Relaxed structures: Pm-3m MgPd(110) on I-42d SiO2(101)

6 cells of MgPd(110) on 4 of SiO2(101), with [1-10] along [10-1]; the film is strained by +3.7% and −1.2% in the plane and −1.6% along its normal. The learned potential PET-MAD placed the film on the substrate, for up to three pairs of terminations. DFT then relaxed up to 6 Å on each side of the interface, with the rest of the substrate held and the rest of the film rigid, and the same atoms of each slab alone.

The interface (36 Mg, 80 O, 36 Pd and 40 Si atoms), relaxed in r2SCAN+rVV10:
192
Lattice="0 8.7825 0 -9.7713 0 0 0 0 46.08" pbc="T T F"
O -6.796 2.514 6.937
O -1.91 2.514 6.937
Si -7.369 2.222 8.329
Si -2.483 2.222 8.329
O -8.608 1.141 8.506
O -3.722 1.141 8.506
O -6.225 5.538 8.538
O -1.339 5.538 8.538
Si -5.154 6.591 8.991
Si -0.268 6.591 8.991
O -5.521 8.094 9.026
O -0.635 8.094 9.026
O -8.03 3.575 9.114
O -3.144 3.575 9.114
O -8.594 6.148 9.363
O -3.708 6.148 9.363
Si -4.936 0.843 9.485
Si -0.05 0.843 9.485
O -6.236 1.757 9.475
O -1.35 1.757 9.475
Si -7.444 4.968 9.504
Si -2.558 4.968 9.504
O -9.269 0.658 10.996
O -4.383 0.658 10.996
O -6.816 5.136 10.983
O -1.931 5.136 10.983
Si -4.886 0.629 12.53
Si 0 0.629 12.53
Si -7.329 5.02 12.53
Si -2.443 5.02 12.53
O -8.55 3.969 12.6
O -3.664 3.969 12.6
O -6.107 8.36 12.6
O -1.221 8.36 12.6
O -5.413 2.066 13.038
O -0.527 2.066 13.038
O -7.856 6.458 13.038
O -2.97 6.458 13.038
O -8.55 0.164 13.476
O -3.664 0.164 13.476
Si -4.886 3.504 13.545
Si 0 3.504 13.545
O -6.107 4.555 13.476
O -1.221 4.555 13.476
Si -7.329 7.895 13.545
Si -2.443 7.895 13.545
O -9.244 3.425 15.068
O -4.359 3.425 15.068
O -6.801 7.816 15.068
O -1.916 7.816 15.068
Si -4.886 3.347 16.59
Si 0 3.347 16.59
Si -7.329 7.738 16.59
Si -2.443 7.738 16.59
O -6.107 2.295 16.659
O -1.221 2.295 16.659
O -8.55 6.687 16.659
O -3.664 6.687 16.659
O -7.856 0.393 17.098
O -2.97 0.393 17.098
O -5.413 4.784 17.098
O -0.527 4.784 17.098
O -8.55 2.882 17.536
O -3.664 2.882 17.536
O -6.107 7.273 17.536
O -1.221 7.273 17.536
Si -7.329 1.831 17.605
Si -2.443 1.831 17.605
Si -4.886 6.222 17.605
Si 0 6.222 17.605
O -6.801 1.752 19.128
O -1.916 1.752 19.128
O -9.244 6.143 19.128
O -4.359 6.143 19.128
Si -7.329 1.673 20.65
Si -2.443 1.673 20.65
Si -4.886 6.065 20.65
Si 0 6.065 20.65
O -8.55 0.622 20.719
O -3.664 0.622 20.719
O -6.107 5.013 20.719
O -1.221 5.013 20.719
O -7.856 3.111 21.157
O -2.97 3.111 21.157
O -5.413 7.502 21.157
O -0.527 7.502 21.157
O -6.102 1.21 21.597
O -1.22 1.205 21.6
Si -7.337 4.553 21.642
Si -2.449 4.556 21.635
O -8.55 5.608 21.583
O -3.665 5.607 21.586
Si -9.766 0.153 21.672
Si -4.884 0.15 21.705
O -9.213 0.059 23.189
O -6.838 4.493 23.168
O -1.915 4.523 23.15
O -4.448 0.038 23.272
O -4.115 3.721 24.323
O -9.019 3.736 24.424
Si -2.726 4.537 24.534
Si -7.627 4.556 24.571
Si -0.023 0.048 24.695
O -1.216 7.761 24.809
Si -4.827 0.069 24.858
O -7.926 6.068 25.016
O -0.56 1.527 25.079
O -3.082 6.001 25.08
O -6.09 7.904 25.197
O -5.256 1.576 25.292
Si -0.262 3.057 25.507
Si -5.078 3.159 25.5
O -1.735 3.802 25.604
O -6.569 3.852 25.613
O -8.625 8.473 25.79
O -3.529 8.458 25.791
Si -2.341 7.229 25.908
Si -7.405 7.286 26.009
O -9.368 3.244 26.939
O -4.443 3.657 26.904
Mg -2.843 4.371 27.905
Mg -9.311 8.691 27.92
Mg -2.92 0.212 28.026
Mg -6.066 4.448 27.955
Mg -9.371 4.751 28.142
Pd -1.551 6.747 28.107
Mg -6.143 0.141 28.297
Pd -7.482 6.674 28.269
Pd -4.499 6.718 28.415
Pd -4.532 2.149 28.549
Pd -1.089 2.142 28.468
Pd -7.808 2.205 28.474
Pd -7.7 4.605 30.325
Pd -1.275 4.594 30.28
Pd -7.799 0.135 30.424
Pd -1.218 0.131 30.358
Pd -4.458 0.171 30.444
Mg -2.799 2.368 30.445
Pd -4.477 4.548 30.365
Mg -9.399 6.756 30.352
Mg -2.871 6.755 30.439
Mg -9.359 2.396 30.525
Mg -6.178 2.374 30.496
Mg -6.065 6.755 30.509
Mg -9.375 4.612 32.539
Mg -9.394 0.189 32.586
Mg -6.121 0.197 32.59
Mg -2.834 0.201 32.585
Pd -7.752 2.402 32.644
Pd -4.475 2.395 32.578
Pd -1.231 2.414 32.622
Mg -6.109 4.594 32.576
Mg -2.858 4.595 32.56
Pd -7.768 6.796 32.579
Pd -4.466 6.808 32.633
Pd -1.222 6.789 32.575
Pd -7.743 0.221 34.762
Pd -4.486 0.221 34.762
Pd -1.229 0.221 34.762
Mg -9.372 2.417 34.762
Mg -6.115 2.417 34.762
Mg -2.857 2.417 34.762
Pd -7.743 4.612 34.762
Pd -4.486 4.612 34.762
Pd -1.229 4.612 34.762
Mg -9.372 6.808 34.762
Mg -6.115 6.808 34.762
Mg -2.857 6.808 34.762
Mg -9.371 0.221 36.911
Mg -6.114 0.221 36.911
Mg -2.857 0.221 36.911
Pd -7.743 2.416 36.946
Pd -4.486 2.416 36.946
Pd -1.229 2.416 36.946
Mg -9.371 4.612 36.911
Mg -6.114 4.612 36.911
Mg -2.857 4.612 36.911
Pd -7.743 6.807 36.946
Pd -4.486 6.807 36.946
Pd -1.229 6.807 36.946
Pd -7.743 0.222 38.96
Pd -4.486 0.222 38.96
Pd -1.228 0.222 38.96
Pd -7.743 4.614 38.96
Pd -4.486 4.614 38.96
Pd -1.228 4.614 38.96
Mg -9.371 2.419 39.202
Mg -6.114 2.419 39.202
Mg -2.857 2.419 39.202
Mg -9.371 6.81 39.202
Mg -6.114 6.81 39.202
Mg -2.857 6.81 39.202

The strained slab of Pm-3m MgPd(110) alone (36 Mg and 36 Pd atoms), relaxed in r2SCAN+rVV10:
72
Lattice="0 8.7825 0 -9.7713 0 0 0 0 25.6" pbc="T T F"
Mg -9.382 0.218 7.208
Mg -6.125 0.22 7.208
Mg -2.867 0.22 7.208
Mg -9.382 4.612 7.208
Mg -6.125 4.611 7.208
Mg -2.867 4.61 7.208
Pd -7.755 2.416 7.513
Pd -4.496 2.415 7.513
Pd -1.236 2.415 7.513
Pd -7.752 6.807 7.513
Pd -4.495 6.806 7.513
Pd -1.24 6.806 7.513
Pd -7.752 0.217 9.513
Pd -4.496 0.217 9.513
Pd -1.239 0.217 9.513
Pd -7.753 4.609 9.513
Pd -4.496 4.608 9.513
Pd -1.238 4.609 9.513
Mg -9.381 2.412 9.567
Mg -6.125 2.412 9.566
Mg -2.867 2.412 9.566
Mg -9.381 6.804 9.566
Mg -6.124 6.803 9.566
Mg -2.868 6.803 9.567
Mg -9.381 0.216 11.704
Mg -6.124 0.216 11.704
Mg -2.868 0.216 11.704
Pd -7.752 2.411 11.727
Pd -4.496 2.412 11.726
Pd -1.239 2.411 11.727
Mg -9.382 4.607 11.704
Mg -6.124 4.607 11.704
Mg -2.867 4.607 11.704
Pd -7.753 6.803 11.726
Pd -4.496 6.803 11.727
Pd -1.239 6.803 11.726
Pd -7.753 0.215 13.89
Pd -4.496 0.215 13.89
Pd -1.238 0.215 13.89
Mg -9.381 2.41 13.89
Mg -6.124 2.41 13.89
Mg -2.867 2.41 13.89
Pd -7.753 4.606 13.89
Pd -4.496 4.606 13.89
Pd -1.238 4.606 13.89
Mg -9.381 6.802 13.89
Mg -6.124 6.802 13.89
Mg -2.867 6.802 13.89
Mg -9.38 0.215 16.039
Mg -6.123 0.215 16.039
Mg -2.866 0.215 16.039
Mg -9.38 4.606 16.039
Mg -6.123 4.606 16.039
Mg -2.866 4.606 16.039
Pd -7.753 2.41 16.074
Pd -4.496 2.41 16.074
Pd -1.238 2.41 16.074
Pd -7.753 6.801 16.074
Pd -4.496 6.801 16.074
Pd -1.238 6.801 16.074
Pd -7.752 0.216 18.088
Pd -4.495 0.216 18.088
Pd -1.238 0.216 18.088
Pd -7.752 4.607 18.088
Pd -4.495 4.607 18.088
Pd -1.238 4.607 18.088
Mg -9.38 2.412 18.33
Mg -6.123 2.412 18.33
Mg -2.866 2.412 18.33
Mg -9.38 6.803 18.33
Mg -6.123 6.803 18.33
Mg -2.866 6.803 18.33

The interface (36 Mg, 80 O, 36 Pd and 40 Si atoms), relaxed in r2SCAN+rVV10:
192
Lattice="0 8.7825 0 -9.7713 0 0 0 0 48" pbc="T T F"
O -6.301 1.858 7.32
O -1.416 1.858 7.32
O -8.237 0.347 8.633
O -3.351 0.347 8.633
Si -6.86 1.29 8.615
Si -1.975 1.29 8.615
O -5.907 0.23 9.512
O -1.021 0.23 9.512
Si -9.273 8.667 9.704
Si -4.388 8.667 9.704
O -7.193 2.36 9.876
O -2.308 2.36 9.876
O -9.215 7.126 10.217
O -4.329 7.126 10.217
O -8.851 0.889 11.311
O -3.965 0.889 11.311
Si -7.548 2.092 11.383
Si -2.662 2.092 11.383
O -6.272 5.453 11.393
O -1.387 5.453 11.393
Si -5.048 6.504 11.546
Si -0.163 6.504 11.546
O -7.99 3.452 12.115
O -3.104 3.452 12.115
O -6.383 1.499 12.335
O -1.498 1.499 12.335
O -5.637 7.805 12.328
O -0.752 7.805 12.328
Si -7.429 4.955 12.434
Si -2.543 4.955 12.434
O -8.734 5.882 12.405
O -3.848 5.882 12.405
Si -5.133 0.527 12.519
Si -0.247 0.527 12.519
O -9.244 0.708 13.914
O -4.359 0.708 13.914
O -6.801 5.099 13.914
O -1.916 5.099 13.914
Si -4.886 0.629 15.437
Si 0 0.629 15.437
Si -7.329 5.02 15.437
Si -2.443 5.02 15.437
O -8.55 3.969 15.506
O -3.664 3.969 15.506
O -6.107 8.36 15.506
O -1.221 8.36 15.506
O -5.413 2.066 15.944
O -0.527 2.066 15.944
O -7.856 6.458 15.944
O -2.97 6.458 15.944
O -8.55 0.164 16.382
O -3.664 0.164 16.382
O -6.107 4.555 16.382
O -1.221 4.555 16.382
Si -4.886 3.504 16.452
Si 0 3.504 16.452
Si -7.329 7.895 16.452
Si -2.443 7.895 16.452
O -9.244 3.425 17.974
O -4.359 3.425 17.974
O -6.801 7.816 17.974
O -1.916 7.816 17.974
Si -4.886 3.347 19.497
Si 0 3.347 19.497
Si -7.329 7.738 19.497
Si -2.443 7.738 19.497
O -6.107 2.295 19.566
O -1.221 2.295 19.566
O -8.55 6.687 19.566
O -3.664 6.687 19.566
O -7.856 0.393 20.004
O -2.97 0.393 20.004
O -5.413 4.784 20.004
O -0.527 4.784 20.004
O -8.55 2.882 20.442
O -3.664 2.882 20.442
O -6.107 7.273 20.442
O -1.221 7.273 20.442
Si -7.329 1.831 20.511
Si -2.443 1.831 20.511
Si -4.886 6.222 20.511
Si 0 6.222 20.511
O -6.801 1.752 22.034
O -1.916 1.752 22.034
O -9.244 6.143 22.034
O -4.359 6.143 22.034
O -8.756 0.747 23.424
O -3.826 0.76 23.533
Si -7.447 1.686 23.501
Si -2.505 1.686 23.54
Si -9.671 6.061 23.585
Si -4.771 6.083 23.611
O -1.029 4.919 23.729
O -5.919 4.965 23.87
O -7.879 3.173 23.96
O -2.938 3.157 24.045
O -0.501 7.47 24.076
O -5.309 7.499 24.163
Si -0.044 0.173 24.511
O -6.317 1.109 24.479
O -1.363 1.107 24.522
O -8.377 5.692 24.476
O -3.455 5.689 24.454
Si -4.961 0.245 24.571
Si -7.279 4.518 24.619
Si -2.334 4.543 24.594
O -9.078 0.138 25.923
O -4.446 0.413 26.073
O -7.029 4.223 26.198
O -1.901 4.436 26.154
O -2.743 2.196 27.119
O -7.573 1.85 27.257
Si -8.691 0.581 27.434
Si -3.654 0.831 27.418
Si -7.54 3.486 27.559
Si -2.151 3.654 27.556
O -2.844 8.346 27.946
O -0.175 1.236 28.171
O -8.152 7.986 28.18
O -4.665 1.454 28.558
Mg -6.675 6.874 29.215
Mg -3.136 6.859 29.194
Mg -9.582 6.796 29.379
Mg -6.215 2.205 29.634
Mg -9.765 2.453 29.648
Pd -7.905 4.441 29.597
Pd -1.721 4.547 29.606
Mg -3.313 2.332 29.833
Pd -4.873 4.722 29.795
Pd -1.49 0.158 29.925
Pd -4.934 8.62 30.11
Pd -8.031 0.347 30.183
Pd -1.563 6.661 31.703
Mg -9.694 4.539 31.816
Pd -8.062 6.661 31.764
Pd -1.583 2.354 31.912
Mg -6.455 4.508 31.904
Mg -3.219 4.543 31.899
Pd -4.859 6.674 31.901
Mg -9.765 0.114 32.017
Mg -3.139 0.081 31.967
Pd -4.835 2.321 32.007
Pd -8.06 2.359 31.955
Mg -6.456 0.105 32.107
Mg -9.723 6.681 34.021
Mg -3.187 6.682 34.049
Pd -8.113 0.095 34.142
Pd -4.793 0.113 34.13
Pd -1.577 0.11 34.143
Mg -9.712 2.333 34.086
Mg -6.474 2.327 34.134
Mg -3.184 2.331 34.107
Pd -8.102 4.511 34.083
Pd -4.831 4.516 34.104
Pd -1.552 4.513 34.058
Mg -6.464 6.679 34.081
Mg -9.715 0.113 36.269
Mg -6.457 0.113 36.269
Mg -3.2 0.113 36.269
Pd -8.086 2.308 36.269
Pd -4.829 2.308 36.269
Pd -1.572 2.308 36.269
Mg -9.715 4.504 36.269
Mg -6.457 4.504 36.269
Mg -3.2 4.504 36.269
Pd -8.086 6.699 36.269
Pd -4.829 6.699 36.269
Pd -1.572 6.699 36.269
Mg -9.714 2.308 38.418
Mg -6.457 2.308 38.418
Mg -3.2 2.308 38.418
Mg -9.714 6.699 38.418
Mg -6.457 6.699 38.418
Mg -3.2 6.699 38.418
Pd -8.086 0.112 38.453
Pd -4.829 0.112 38.453
Pd -1.572 0.112 38.453
Pd -8.086 4.503 38.453
Pd -4.829 4.503 38.453
Pd -1.572 4.503 38.453
Pd -8.086 2.309 40.467
Pd -4.829 2.309 40.467
Pd -1.571 2.309 40.467
Pd -8.086 6.7 40.467
Pd -4.829 6.7 40.467
Pd -1.571 6.7 40.467
Mg -9.714 0.114 40.709
Mg -6.457 0.114 40.709
Mg -3.2 0.114 40.709
Mg -9.714 4.505 40.709
Mg -6.457 4.505 40.709
Mg -3.2 4.505 40.709
